Relaxed structures from a DFT study of these cases:
- the reaction Hf(C2H5)2* + F* + C2H6(g) → Hf(C2H5)3* + HF(g) at a top Hf atom (originally bonded to already come out onto the surface, 6.3 Å from its site, and has 6 F) on fluorinated monoclinic HfO2(-111), with 18.3 F per nm²
- the reaction Hf(C2H5)3* + F* → Hf vacancy + HfF(C2H5)3(g) at a top Hf atom (originally bonded to already come out onto the surface, 6.3 Å from its site, and has 6 F) on fluorinated monoclinic HfO2(-111), with 18.3 F per nm²
- the reaction Hf* + 4 F* → Hf vacancy + HfF4(g) at a top Hf atom (originally bonded to already come out onto the surface, 6.3 Å from its site, and has 6 F) on fluorinated monoclinic HfO2(-111), with 18.3 F per nm²
- the reaction Hf* + 4 F* + 3 C2H6(g) → Hf vacancy + HfF(C2H5)3(g) + 3 HF(g) at a top Hf atom (originally bonded to already come out onto the surface, 6.3 Å from its site, and has 6 F) on fluorinated monoclinic HfO2(-111), with 18.3 F per nm²
- the reaction Hf(C2H5)2* + F* + Zn(C2H5)2(g) → Hf(C2H5)3* + ZnF(C2H5)(g) at a top Hf atom (originally bonded to already come out onto the surface, 6.3 Å from its site, and has 6 F) on fluorinated monoclinic HfO2(-111), with 18.3 F per nm²
- the reaction Hf* + 4 F* + 3 Zn(C2H5)2(g) → Hf vacancy + HfF(C2H5)3(g) + 3 ZnF(C2H5)(g) at a top Hf atom (originally bonded to already come out onto the surface, 6.3 Å from its site, and has 6 F) on fluorinated monoclinic HfO2(-111), with 18.3 F per nm²
- a top Hf atom (originally bonded to already come out onto the surface, 6.3 Å from its site, and has 6 F) carrying 2 C2H5 (the surface has 2 F fewer) on fluorinated monoclinic HfO2(-111), with 18.3 F per nm²
- a top Hf atom (originally bonded to already come out onto the surface, 6.3 Å from its site, and has 6 F) carrying 3 C2H5 (the surface has 3 F fewer) on fluorinated monoclinic HfO2(-111), with 18.3 F per nm²

They can include metastable forms and reference structures, such as a clean host or a free molecule. Learned potentials proposed many of the starting structures, and made any amorphous part.

A slab (C6F45H15Hf36O48), relaxed in r2SCAN+rVV10 with the first 48 atoms held:
150
Lattice="11.8704 0 0 -4.9449 11.0328 0 0 0 30" pbc="T T F"
F 9.338 1.95 6.002
F 3.736 5.632 6
F -1.868 9.308 6
F 6.496 1.331 6.55
F 0.893 5.012 6.549
F 7.156 8.689 6.55
F 2.478 2.904 6.79
F 8.741 6.584 6.793
F 3.136 10.257 6.793
F -0.059 2.375 6.91
F 6.208 6.051 6.912
F 0.603 9.726 6.913
F 7.902 3.656 7.112
F 2.297 7.333 7.113
F -3.308 11.009 7.113
F 10.588 0.273 7.436
F 4.982 3.952 7.436
F -0.624 7.63 7.437
O 4.238 0.622 7.831
Hf 9.644 2.478 7.787
O -1.368 4.301 7.831
Hf 4.039 6.155 7.787
O 4.898 7.978 7.832
Hf -1.566 9.832 7.787
Hf 6.326 0.195 8.047
Hf 0.721 3.875 8.045
Hf 6.986 7.552 8.046
Hf 3.796 2.488 8.232
Hf -1.809 6.166 8.234
Hf 4.457 9.844 8.233
F 8.348 0.873 8.5
F 2.743 4.551 8.499
F -2.862 8.229 8.502
Hf 0.484 0.349 8.714
Hf 6.749 4.027 8.713
Hf 1.143 7.705 8.713
F 1.806 2.053 8.871
O 5.873 2.157 8.941
F 8.072 5.729 8.873
O 0.267 5.835 8.941
F 2.467 9.407 8.875
O 6.533 9.512 8.942
O -0.677 2.062 9.205
O 5.588 5.74 9.205
O -0.017 9.419 9.206
O 8.494 3.226 9.455
O 2.889 6.904 9.455
O -2.716 10.583 9.456
O 3.788 2.932 10.177
O -1.797 6.544 10.179
O 4.476 10.272 10.156
O 6.546 0.21 10.459
O 0.977 3.834 10.488
O 7.299 7.562 10.487
O 0.233 0.239 10.785
O 6.468 3.947 10.819
O 0.866 7.622 10.809
Hf 5.447 2.004 11.115
Hf -0.066 5.619 11.093
Hf 6.147 9.315 11.078
O 4.889 7.763 11.175
O 4.169 0.422 11.32
Hf -0.336 2.235 11.306
Hf 5.995 5.991 11.334
Hf 0.371 9.66 11.293
O 9.569 1.685 11.456
Hf 8.512 3.501 11.514
O -1.342 4.045 11.456
Hf 2.94 7.157 11.513
Hf -2.693 10.842 11.498
O 4.067 5.362 11.603
O -1.6 9.058 11.586
Hf 8.308 0.133 11.656
Hf -2.853 7.431 11.705
Hf 2.734 3.814 11.76
O 8.06 5.531 12.024
O 2.429 9.238 11.956
O 1.728 1.893 12.078
O 7.18 1.926 12.296
O 1.674 5.605 12.252
O -3.989 9.289 12.361
O -1.127 6.553 12.604
O 5.112 10.231 12.599
O 4.348 2.809 12.684
O -0.439 1.447 13.339
O 0.525 10.04 13.326
O 6.109 6.384 13.368
O 3.49 7.601 13.499
O 8.683 3.605 13.567
O 8.077 0.096 13.784
O -2.433 10.955 13.794
O -3.168 7.255 13.873
O 2.271 3.657 13.973
F 6.203 3.865 13.984
F 0.905 7.507 13.951
Hf 2.309 9.184 14.091
Hf 1.36 1.759 14.19
Hf 7.767 5.35 14.231
F 0.024 5.011 14.283
Hf 10.274 0.006 14.408
F 5.589 1.422 14.547
Hf 7.684 2.097 14.505
F 6.301 8.828 14.514
Hf -3.437 9.179 14.511
Hf -1.094 6.858 14.55
Hf 4.299 3.401 14.676
O -1.415 8.829 14.846
O 3.949 5.353 14.891
Hf -0.596 10.723 14.927
Hf 1.866 5.611 14.988
Hf 4.915 7.154 14.96
F -4.522 10.959 15.121
F 4.086 9.428 15.243
O 9.459 1.537 15.326
F 3.252 1.676 15.316
F -2.364 5.574 15.452
F 6.652 6.111 15.738
F 2.63 7.411 15.732
F 1.195 9.851 15.693
F 0.535 2.447 15.765
F 7.755 3.763 15.783
F 0.227 6.573 16.086
F -3.695 8.735 16.337
F 7.25 1.377 16.41
F 5.075 3.234 16.405
F 1.978 4.607 16.564
H 5.725 10.249 16.724
F 5.014 7.621 16.804
F -1.067 10.687 16.765
H 11.589 0.573 17.367
Hf 9.074 1.517 17.504
H -1.285 3.754 17.546
C 5.73 11.013 17.53
H 8.299 4.749 18.142
H 1.308 10.647 18.191
C 9.945 3.327 18.334
H 2.75 9.668 18.429
H 6.768 9.554 18.785
C 5.887 10.198 18.824
C 8.998 4.39 18.901
C 2.134 10.454 18.878
H 5.02 9.563 19.003
C 7.877 0.701 19.138
H -1.225 2.978 19.112
H -2.333 5.262 19.283
H 7.201 1.513 19.451
H 8.402 3.997 19.728
H 5.997 10.861 19.686
H 1.7 10.033 19.79
H 8.576 0.564 19.978

A slab (C6F45H15Hf36O48), relaxed in r2SCAN+rVV10 with the first 48 atoms held:
150
Lattice="11.8704 0 0 -4.9449 11.0328 0 0 0 30" pbc="T T F"
F 9.338 1.95 6.002
F 3.736 5.632 6
F -1.868 9.308 6
F 6.496 1.331 6.55
F 0.893 5.012 6.549
F 7.156 8.689 6.55
F 2.478 2.904 6.79
F 8.741 6.584 6.793
F 3.136 10.257 6.793
F -0.059 2.375 6.91
F 6.208 6.051 6.912
F 0.603 9.726 6.913
F 7.902 3.656 7.112
F 2.297 7.333 7.113
F -3.308 11.009 7.113
F 10.588 0.273 7.436
F 4.982 3.952 7.436
F -0.624 7.63 7.437
O 4.238 0.622 7.831
Hf 9.644 2.478 7.787
O -1.368 4.301 7.831
Hf 4.039 6.155 7.787
O 4.898 7.978 7.832
Hf -1.566 9.832 7.787
Hf 6.326 0.195 8.047
Hf 0.721 3.875 8.045
Hf 6.986 7.552 8.046
Hf 3.796 2.488 8.232
Hf -1.809 6.166 8.234
Hf 4.457 9.844 8.233
F 8.348 0.873 8.5
F 2.743 4.551 8.499
F -2.862 8.229 8.502
Hf 0.484 0.349 8.714
Hf 6.749 4.027 8.713
Hf 1.143 7.705 8.713
F 1.806 2.053 8.871
O 5.873 2.157 8.941
F 8.072 5.729 8.873
O 0.267 5.835 8.941
F 2.467 9.407 8.875
O 6.533 9.512 8.942
O -0.677 2.062 9.205
O 5.588 5.74 9.205
O -0.017 9.419 9.206
O 8.494 3.226 9.455
O 2.889 6.904 9.455
O -2.716 10.583 9.456
O 3.79 2.914 10.187
O -1.788 6.544 10.171
O 4.471 10.279 10.162
O 6.561 0.209 10.477
O 0.979 3.84 10.51
O 7.28 7.576 10.469
O 0.231 0.243 10.778
O 6.47 3.94 10.821
O 0.867 7.613 10.815
Hf 5.453 2.003 11.127
Hf -0.07 5.615 11.104
Hf 6.131 9.334 11.1
O 4.873 7.769 11.199
O 4.181 0.428 11.339
Hf -0.328 2.229 11.314
Hf 5.977 5.999 11.286
Hf 0.381 9.667 11.3
O 9.565 1.694 11.481
Hf 8.513 3.499 11.522
O -1.351 4.044 11.475
O 4.042 5.36 11.539
Hf 2.928 7.146 11.509
Hf -2.691 10.848 11.492
O -1.586 9.064 11.571
Hf 8.331 0.114 11.694
Hf -2.851 7.458 11.665
Hf 2.751 3.804 11.78
O 8.043 5.569 11.964
O 2.433 9.224 11.978
O 1.771 1.874 12.056
O 7.177 1.913 12.323
O 1.665 5.591 12.308
O -3.98 9.298 12.337
O -1.151 6.547 12.597
O 5.117 10.212 12.633
O 4.42 2.873 12.729
O -0.385 1.417 13.293
O 6.02 6.298 13.333
O 0.515 10.036 13.338
O 3.392 7.487 13.519
O 8.525 3.695 13.583
O 8.05 0.063 13.825
O -3.193 7.27 13.815
O -2.429 10.937 13.79
F 0.852 7.504 13.933
O 2.259 3.621 13.951
Hf 7.71 5.442 14.115
Hf 2.281 9.151 14.105
Hf 1.363 1.733 14.175
F -0.019 4.984 14.268
F 6.244 3.807 14.376
Hf 10.227 0.076 14.494
Hf 7.61 2.054 14.496
F 6.346 8.667 14.495
Hf -3.459 9.175 14.496
F 5.521 1.39 14.618
Hf -1.135 6.82 14.551
Hf 4.247 3.369 14.764
O -1.446 8.792 14.847
O 3.943 5.323 14.902
Hf 1.863 5.649 14.851
O 9.533 1.791 14.984
Hf 4.881 7.138 14.971
Hf -0.62 10.672 14.955
F 4.116 9.31 15.15
F -4.534 10.914 15.086
F 3.191 1.637 15.362
F -2.469 5.574 15.42
F 6.649 6.078 15.714
F 2.6 7.401 15.747
F 1.139 9.748 15.709
F 0.469 2.339 15.764
F 0.206 6.562 16.049
F 8.013 3.351 16.173
F 7.447 1.021 16.251
F -3.695 8.759 16.34
F 1.925 4.596 16.417
F 4.928 3.172 16.533
H 5.774 9.892 16.716
H -1.058 4.14 16.804
F 4.986 7.546 16.828
F -1.097 10.651 16.792
C 5.379 10.879 16.975
Hf 9.356 1.964 17.152
H 4.431 10.595 17.468
H 0.451 0.43 17.623
C -1.407 3.767 17.78
C 11.307 0.412 18.017
H 8.697 5.062 17.952
H 11.144 1.468 18.341
H -0.48 3.597 18.338
H 6.171 1.925 18.399
C 9.628 4.846 18.482
H -1.697 5.792 18.571
H 7.028 3.385 18.855
H 6.342 10.875 18.946
C 8.233 1.552 18.989
C 6.91 2.325 19.094
H 8.06 0.492 19.204
H 9.355 4.538 19.494
H 8.938 1.908 19.762
H 6.484 2.269 20.099

A slab (C6F45H15Hf36O48), relaxed in r2SCAN+rVV10 with the first 48 atoms held:
150
Lattice="11.8704 0 0 -4.9449 11.0328 0 0 0 30" pbc="T T F"
F 9.338 1.95 6.002
F 3.736 5.632 6
F -1.868 9.308 6
F 6.496 1.331 6.55
F 0.893 5.012 6.549
F 7.156 8.689 6.55
F 2.478 2.904 6.79
F 8.741 6.584 6.793
F 3.136 10.257 6.793
F -0.059 2.375 6.91
F 6.208 6.051 6.912
F 0.603 9.726 6.913
F 7.902 3.656 7.112
F 2.297 7.333 7.113
F -3.308 11.009 7.113
F 10.588 0.273 7.436
F 4.982 3.952 7.436
F -0.624 7.63 7.437
O 4.238 0.622 7.831
Hf 9.644 2.478 7.787
O -1.368 4.301 7.831
Hf 4.039 6.155 7.787
O 4.898 7.978 7.832
Hf -1.566 9.832 7.787
Hf 6.326 0.195 8.047
Hf 0.721 3.875 8.045
Hf 6.986 7.552 8.046
Hf 3.796 2.488 8.232
Hf -1.809 6.166 8.234
Hf 4.457 9.844 8.233
F 8.348 0.873 8.5
F 2.743 4.551 8.499
F -2.862 8.229 8.502
Hf 0.484 0.349 8.714
Hf 6.749 4.027 8.713
Hf 1.143 7.705 8.713
F 1.806 2.053 8.871
O 5.873 2.157 8.941
F 8.072 5.729 8.873
O 0.267 5.835 8.941
F 2.467 9.407 8.875
O 6.533 9.512 8.942
O -0.677 2.062 9.205
O 5.588 5.74 9.205
O -0.017 9.419 9.206
O 8.494 3.226 9.455
O 2.889 6.904 9.455
O -2.716 10.583 9.456
O 3.813 2.934 10.167
O -1.8 6.551 10.188
O 4.466 10.265 10.168
O 6.579 0.191 10.482
O 0.984 3.872 10.504
O 7.287 7.568 10.516
O 0.236 0.241 10.783
O 6.462 3.94 10.827
O 0.88 7.627 10.811
Hf 5.488 1.98 11.125
Hf -0.131 5.638 11.113
Hf 6.151 9.34 11.105
O 4.873 7.777 11.213
O 4.175 0.419 11.258
Hf -0.331 2.236 11.306
Hf 6.004 6 11.339
Hf 0.375 9.67 11.3
O -1.352 4.036 11.444
O 9.577 1.684 11.472
Hf 8.5 3.491 11.536
Hf 2.955 7.19 11.454
Hf -2.685 10.849 11.497
O 4.04 5.37 11.615
O -1.578 9.06 11.59
Hf 8.345 0.121 11.723
Hf 2.764 3.769 11.705
Hf -2.836 7.434 11.756
O 1.748 1.909 12.036
O 8.035 5.551 12.01
O 2.457 9.21 12.022
O 7.203 1.902 12.325
O 1.648 5.627 12.312
O -3.972 9.303 12.359
O 5.137 10.227 12.631
O 4.344 2.746 12.67
O -1.144 6.483 12.667
O -0.385 1.471 13.314
O 0.554 10.165 13.307
O 6.066 6.421 13.361
O 8.643 3.673 13.559
O 3.289 7.372 13.558
O 2.494 -0.001 13.75
O 8.103 0.072 13.887
O 2.325 3.712 13.922
F 6.153 3.938 13.89
O -3.203 7.294 13.889
F 0.769 7.608 13.903
Hf 2.228 9.195 14.13
Hf 1.372 1.789 14.167
Hf 7.736 5.384 14.212
Hf 2.088 5.821 14.354
Hf 10.237 0.099 14.498
Hf -3.463 9.248 14.513
Hf 7.753 2.127 14.601
F 6.327 8.814 14.586
F 5.629 1.486 14.657
Hf 4.343 3.404 14.669
Hf -1.17 6.942 14.718
O -1.451 8.944 14.694
F 0.191 5.275 14.767
Hf -0.625 10.79 14.918
O 3.964 5.352 14.989
Hf 4.956 7.187 15.014
O 9.602 1.803 15.146
F 4.051 9.16 15.108
F -4.496 11.025 15.154
F 3.267 1.709 15.294
F -2.442 5.544 15.429
F 6.672 6.226 15.747
F 2.286 7.304 15.742
F 1.134 9.884 15.702
F 0.696 2.574 15.766
F 7.578 3.812 15.766
F -3.588 8.683 16.32
F 7.551 1.212 16.415
F 4.986 3.265 16.446
F -0.381 7.157 16.434
F 5.186 10.788 16.483
H -1.329 3.836 16.699
F -1.176 10.693 16.723
F 4.798 7.403 16.878
Hf 9.456 1.535 17.665
C -1.581 3.556 17.728
H -4.449 10.645 17.778
H 8.498 4.792 17.972
H 0.858 1.313 18.09
H -0.61 3.423 18.232
H -1.876 5.639 18.346
H 5.972 1.648 18.38
C 9.49 4.67 18.415
C 0.448 0.399 18.534
H 6.664 3.247 18.563
C 10.884 0.594 19.038
C 6.592 2.263 19.033
H 1.135 0.103 19.332
C 7.963 1.627 19.25
H 5.532 10.669 19.39
H 9.34 4.46 19.475
H 7.859 0.61 19.657
H 10.882 1.256 19.917
H 8.526 2.18 20.021
H 6.045 2.394 19.971

A slab (C6F45H15Hf36O48), relaxed in r2SCAN+rVV10 with the first 48 atoms held:
150
Lattice="11.8704 0 0 -4.9449 11.0328 0 0 0 30" pbc="T T F"
F 9.338 1.95 6.002
F 3.736 5.632 6
F -1.868 9.308 6
F 6.496 1.331 6.55
F 0.893 5.012 6.549
F 7.156 8.689 6.55
F 2.478 2.904 6.79
F 8.741 6.584 6.793
F 3.136 10.257 6.793
F -0.059 2.375 6.91
F 6.208 6.051 6.912
F 0.603 9.726 6.913
F 7.902 3.656 7.112
F 2.297 7.333 7.113
F -3.308 11.009 7.113
F 10.588 0.273 7.436
F 4.982 3.952 7.436
F -0.624 7.63 7.437
O 4.238 0.622 7.831
Hf 9.644 2.478 7.787
O -1.368 4.301 7.831
Hf 4.039 6.155 7.787
O 4.898 7.978 7.832
Hf -1.566 9.832 7.787
Hf 6.326 0.195 8.047
Hf 0.721 3.875 8.045
Hf 6.986 7.552 8.046
Hf 3.796 2.488 8.232
Hf -1.809 6.166 8.234
Hf 4.457 9.844 8.233
F 8.348 0.873 8.5
F 2.743 4.551 8.499
F -2.862 8.229 8.502
Hf 0.484 0.349 8.714
Hf 6.749 4.027 8.713
Hf 1.143 7.705 8.713
F 1.806 2.053 8.871
O 5.873 2.157 8.941
F 8.072 5.729 8.873
O 0.267 5.835 8.941
F 2.467 9.407 8.875
O 6.533 9.512 8.942
O -0.677 2.062 9.205
O 5.588 5.74 9.205
O -0.017 9.419 9.206
O 8.494 3.226 9.455
O 2.889 6.904 9.455
O -2.716 10.583 9.456
O 3.802 2.9 10.185
O -1.783 6.605 10.163
O 4.472 10.295 10.171
O 6.605 0.183 10.508
O 1.012 3.87 10.503
O 7.256 7.555 10.479
O 0.217 0.275 10.796
O 6.481 3.938 10.819
O 0.885 7.622 10.819
Hf 5.491 1.985 11.125
Hf -0.106 5.651 11.103
Hf 6.137 9.337 11.1
Hf -0.268 2.311 11.24
O -1.386 4.088 11.25
O 4.858 7.771 11.238
O 4.201 0.419 11.283
Hf 5.981 5.991 11.291
Hf 0.392 9.674 11.311
Hf 8.544 3.496 11.518
Hf 2.935 7.152 11.49
Hf -2.674 10.861 11.492
O 9.673 1.692 11.617
O 4.028 5.359 11.554
O -1.564 9.061 11.591
Hf -2.85 7.472 11.704
Hf 8.389 0.102 11.762
Hf 2.798 3.759 11.787
O 8.031 5.549 11.985
O 2.465 9.197 12.046
O 1.75 1.84 12.052
O 7.243 1.896 12.298
O 1.64 5.59 12.318
O -3.965 9.298 12.263
O -1.204 6.5 12.625
O 4.476 2.832 12.703
O 5.108 10.156 12.658
F -0.192 2.719 13.302
O 5.998 6.31 13.33
O 0.51 10.053 13.346
O 8.712 3.682 13.594
O 3.244 7.31 13.623
O -2.331 10.989 13.73
O 2.401 3.701 13.932
O -3.24 7.357 13.853
F 0.725 7.534 13.939
O 8.062 0.027 13.958
Hf 7.685 5.391 14.095
Hf 2.178 9.124 14.147
Hf 1.411 1.771 14.235
O 0.208 0.135 14.261
Hf -3.512 9.374 14.428
Hf 7.703 2.126 14.463
O 6.442 3.809 14.55
F 0.015 5.199 14.488
Hf 2.022 5.701 14.492
Hf -1.251 6.896 14.618
F 6.302 8.737 14.589
F 5.658 1.364 14.677
Hf 5.223 10.785 14.69
F 9.773 1.707 14.762
Hf 4.492 3.399 14.802
O -1.506 8.884 14.865
O 4.005 5.326 15.015
Hf 4.947 7.094 15.021
Hf -0.627 10.728 14.986
F 3.287 1.667 15.24
F 4.021 9.082 15.204
F 9.327 5.54 15.43
F 6.764 6.305 15.712
F 1.171 9.884 15.742
F 2.213 7.483 15.791
F 0.751 2.386 15.892
F 7.703 1.952 16.346
F -3.731 9.515 16.3
F 1.694 5.17 16.391
F -0.28 6.926 16.378
F 5.455 10.66 16.559
F 4.736 3.142 16.662
F -1.013 10.764 16.833
F 4.728 7.228 16.896
Hf 1.334 6.757 17.954
H 3.109 8.905 17.952
H -1.731 8.187 18.094
H 1.876 3.423 18.273
H 1.449 9.397 18.254
C 2.22 8.662 18.547
H 3.474 5.365 18.722
H -1.004 5.899 19.029
C 2.456 5.336 19.149
C -1.35 8.047 19.11
C -0.436 6.823 19.224
C 1.967 3.89 19.257
H -0.824 8.967 19.376
H 0.984 3.838 19.733
H 2.645 3.263 19.842
H -2.224 7.975 19.764
C 2.531 8.819 20.041
H 2.544 5.794 20.146
H -0.064 6.72 20.254
H 3.352 8.164 20.342
H 2.825 9.843 20.29
H 1.67 8.572 20.668

A slab (C6F45H15Hf36O48), relaxed in r2SCAN+rVV10 with the first 48 atoms held:
150
Lattice="11.8704 0 0 -4.9449 11.0328 0 0 0 30" pbc="T T F"
F 9.338 1.95 6.002
F 3.736 5.632 6
F -1.868 9.308 6
F 6.496 1.331 6.55
F 0.893 5.012 6.549
F 7.156 8.689 6.55
F 2.478 2.904 6.79
F 8.741 6.584 6.793
F 3.136 10.257 6.793
F -0.059 2.375 6.91
F 6.208 6.051 6.912
F 0.603 9.726 6.913
F 7.902 3.656 7.112
F 2.297 7.333 7.113
F -3.308 11.009 7.113
F 10.588 0.273 7.436
F 4.982 3.952 7.436
F -0.624 7.63 7.437
O 4.238 0.622 7.831
Hf 9.644 2.478 7.787
O -1.368 4.301 7.831
Hf 4.039 6.155 7.787
O 4.898 7.978 7.832
Hf -1.566 9.832 7.787
Hf 6.326 0.195 8.047
Hf 0.721 3.875 8.045
Hf 6.986 7.552 8.046
Hf 3.796 2.488 8.232
Hf -1.809 6.166 8.234
Hf 4.457 9.844 8.233
F 8.348 0.873 8.5
F 2.743 4.551 8.499
F -2.862 8.229 8.502
Hf 0.484 0.349 8.714
Hf 6.749 4.027 8.713
Hf 1.143 7.705 8.713
F 1.806 2.053 8.871
O 5.873 2.157 8.941
F 8.072 5.729 8.873
O 0.267 5.835 8.941
F 2.467 9.407 8.875
O 6.533 9.512 8.942
O -0.677 2.062 9.205
O 5.588 5.74 9.205
O -0.017 9.419 9.206
O 8.494 3.226 9.455
O 2.889 6.904 9.455
O -2.716 10.583 9.456
O 3.798 2.886 10.189
O -1.787 6.595 10.165
O 4.469 10.296 10.172
O 6.601 0.189 10.498
O 1.008 3.867 10.518
O 7.258 7.553 10.48
O 0.218 0.274 10.797
O 6.479 3.932 10.818
O 0.882 7.623 10.819
Hf 5.494 1.979 11.113
Hf -0.114 5.66 11.12
Hf 6.134 9.335 11.099
Hf -0.279 2.309 11.241
O 4.862 7.774 11.236
O 4.203 0.42 11.309
O -1.388 4.082 11.274
Hf 5.98 5.992 11.292
Hf 0.396 9.671 11.308
Hf 8.534 3.494 11.523
O 4.022 5.358 11.527
Hf 2.933 7.157 11.491
Hf -2.673 10.839 11.486
O 9.663 1.696 11.614
O -1.564 9.053 11.581
Hf -2.847 7.457 11.717
Hf 8.385 0.099 11.771
Hf 2.783 3.781 11.78
O 8.026 5.541 11.988
O 2.462 9.207 12.038
O 1.756 1.826 12.057
O 7.228 1.885 12.315
O 1.642 5.599 12.329
O -3.976 9.288 12.269
O -1.204 6.496 12.631
O 4.503 2.868 12.707
O 5.121 10.188 12.66
F -0.196 2.659 13.335
O 5.98 6.276 13.332
O 0.524 10.05 13.343
O 8.657 3.673 13.601
O 3.273 7.339 13.577
O -2.368 10.948 13.703
O 2.391 3.678 13.892
O -3.268 7.336 13.856
F 0.724 7.526 13.934
O 8.06 0.016 13.973
Hf 7.656 5.394 14.111
Hf 1.445 1.728 14.186
Hf 2.185 9.088 14.159
O 0.212 0.138 14.37
Hf -3.546 9.336 14.433
Hf 7.697 2.11 14.494
F 0.01 5.164 14.49
Hf 1.993 5.714 14.53
F 6.243 8.73 14.535
F 5.683 1.365 14.746
Hf 4.472 3.395 14.728
O 6.431 3.796 14.716
Hf -1.258 6.874 14.673
Hf 5.202 10.773 14.708
F 9.772 1.706 14.764
O 4.013 5.315 14.915
O -1.545 8.881 14.856
Hf 4.908 7.095 15.043
Hf -0.626 10.672 14.959
F 3.371 1.604 15.064
F 4.001 9.095 15.256
F 9.298 5.509 15.44
F 6.748 6.334 15.713
F 2.317 7.401 15.725
F 1.144 9.818 15.751
F 1.129 2.382 16.008
F 1.796 4.868 16.322
F -0.3 6.952 16.323
F -3.818 9.26 16.303
F 7.745 1.901 16.378
F 3.902 3.301 16.647
F 5.442 10.695 16.582
F -1.028 10.855 16.804
F 4.73 7.184 16.917
H 1.387 0.234 17.613
H -0.604 4.868 17.786
Hf 2.033 3.454 18.017
H -0.314 2.022 18.301
H 5.139 4.484 18.594
C 1.204 0.506 18.655
H 1.596 6.07 18.707
C 0.67 1.935 18.782
C -0.355 5.101 18.83
H -0.829 6.064 19.038
H -4.442 10.793 19.041
H 4.18 2.177 19.132
C 1.161 5.135 19.084
H 2.149 0.375 19.188
C 3.66 3.101 19.424
H -0.843 4.347 19.449
C 4.653 4.262 19.548
H 0.516 2.194 19.84
H 4.16 5.181 19.876
H 1.377 5.092 20.157
H 5.452 4.054 20.266
H 3.192 2.891 20.396

A slab (C6F45H15Hf36O48), relaxed in r2SCAN+rVV10 with the first 48 atoms held:
150
Lattice="11.8704 0 0 -4.9449 11.0328 0 0 0 30" pbc="T T F"
F 9.338 1.95 6.002
F 3.736 5.632 6
F -1.868 9.308 6
F 6.496 1.331 6.55
F 0.893 5.012 6.549
F 7.156 8.689 6.55
F 2.478 2.904 6.79
F 8.741 6.584 6.793
F 3.136 10.257 6.793
F -0.059 2.375 6.91
F 6.208 6.051 6.912
F 0.603 9.726 6.913
F 7.902 3.656 7.112
F 2.297 7.333 7.113
F -3.308 11.009 7.113
F 10.588 0.273 7.436
F 4.982 3.952 7.436
F -0.624 7.63 7.437
O 4.238 0.622 7.831
Hf 9.644 2.478 7.787
O -1.368 4.301 7.831
Hf 4.039 6.155 7.787
O 4.898 7.978 7.832
Hf -1.566 9.832 7.787
Hf 6.326 0.195 8.047
Hf 0.721 3.875 8.045
Hf 6.986 7.552 8.046
Hf 3.796 2.488 8.232
Hf -1.809 6.166 8.234
Hf 4.457 9.844 8.233
F 8.348 0.873 8.5
F 2.743 4.551 8.499
F -2.862 8.229 8.502
Hf 0.484 0.349 8.714
Hf 6.749 4.027 8.713
Hf 1.143 7.705 8.713
F 1.806 2.053 8.871
O 5.873 2.157 8.941
F 8.072 5.729 8.873
O 0.267 5.835 8.941
F 2.467 9.407 8.875
O 6.533 9.512 8.942
O -0.677 2.062 9.205
O 5.588 5.74 9.205
O -0.017 9.419 9.206
O 8.494 3.226 9.455
O 2.889 6.904 9.455
O -2.716 10.583 9.456
O 3.784 2.907 10.195
O -1.789 6.578 10.17
O 4.48 10.296 10.164
O 6.582 0.204 10.482
O 0.999 3.837 10.5
O 7.278 7.555 10.474
O 0.223 0.266 10.799
O 6.48 3.94 10.815
O 0.871 7.624 10.813
Hf 5.459 2.006 11.123
Hf -0.067 5.639 11.104
Hf 6.14 9.318 11.079
Hf -0.271 2.305 11.245
O 4.875 7.768 11.198
O 4.195 0.418 11.311
O -1.376 4.086 11.31
Hf 5.973 5.988 11.291
Hf 0.382 9.668 11.288
Hf 8.543 3.497 11.518
O 4.048 5.348 11.548
Hf 2.926 7.127 11.51
Hf -2.674 10.85 11.489
O 9.651 1.694 11.582
O -1.583 9.052 11.565
Hf 8.357 0.124 11.709
Hf -2.844 7.449 11.698
Hf 2.77 3.796 11.839
O 8.018 5.537 12.007
O 2.44 9.228 11.976
O 1.753 1.826 12.083
O 1.667 5.586 12.238
O 7.224 1.907 12.284
O -3.971 9.276 12.287
O -1.156 6.538 12.633
O 5.122 10.201 12.636
O 4.452 2.843 12.723
F -0.257 2.536 13.328
O 0.473 9.955 13.339
O 5.956 6.281 13.353
O 3.425 7.502 13.531
O 8.711 3.654 13.615
O -3.239 7.307 13.843
O -2.321 10.908 13.753
O 8.051 0.029 13.882
O 2.343 3.665 14.015
F 0.869 7.446 14.05
Hf 7.662 5.366 14.114
Hf 2.215 9.108 14.067
Hf 1.426 1.711 14.239
O 0.232 0.035 14.322
F -0.006 5.002 14.328
Hf 7.689 2.098 14.448
Hf -3.521 9.289 14.4
O 6.424 3.76 14.531
F 6.224 8.685 14.463
F 5.65 1.285 14.642
Hf -1.179 6.826 14.601
Hf 5.215 10.721 14.597
Hf 4.473 3.355 14.807
F 9.755 1.618 14.864
O -1.517 8.793 14.931
Hf 4.838 7.053 14.975
Hf -0.61 10.647 14.994
O 3.968 5.271 15.087
Hf 1.826 5.482 15.119
F 3.295 1.604 15.251
F 3.941 9.201 15.287
F 9.358 5.519 15.42
F 6.685 6.195 15.722
F 1.182 9.759 15.727
F 0.682 2.242 15.897
F 2.671 7.224 15.865
F 0.135 6.527 16.146
F 7.654 1.879 16.334
F -3.945 9.149 16.304
F 5.668 10.444 16.542
F 4.796 3.048 16.653
F 1.854 4.521 16.706
F 5.219 7.798 16.826
F -1.092 10.672 16.828
H -2.601 7.237 17.341
H 11.023 1.525 18.051
H 3.143 9.052 18.069
Hf 6.387 9.15 18.188
H 1.29 0.163 18.291
C -2.624 7.551 18.391
H -2.12 8.518 18.443
H 3.613 10.656 18.633
H 7.309 6.65 18.785
H -2.02 6.829 18.948
C 7.801 7.63 18.883
C -4.542 10.988 18.91
C -0.465 1.214 19.026
C 3.457 9.619 18.951
H 0.087 2.067 19.434
C 4.721 9.014 19.589
H 2.604 9.63 19.636
H 10.543 1.049 19.678
H 4.533 7.975 19.888
H -4.135 10.721 19.9
H 7.791 7.84 19.969
H 4.974 9.555 20.511
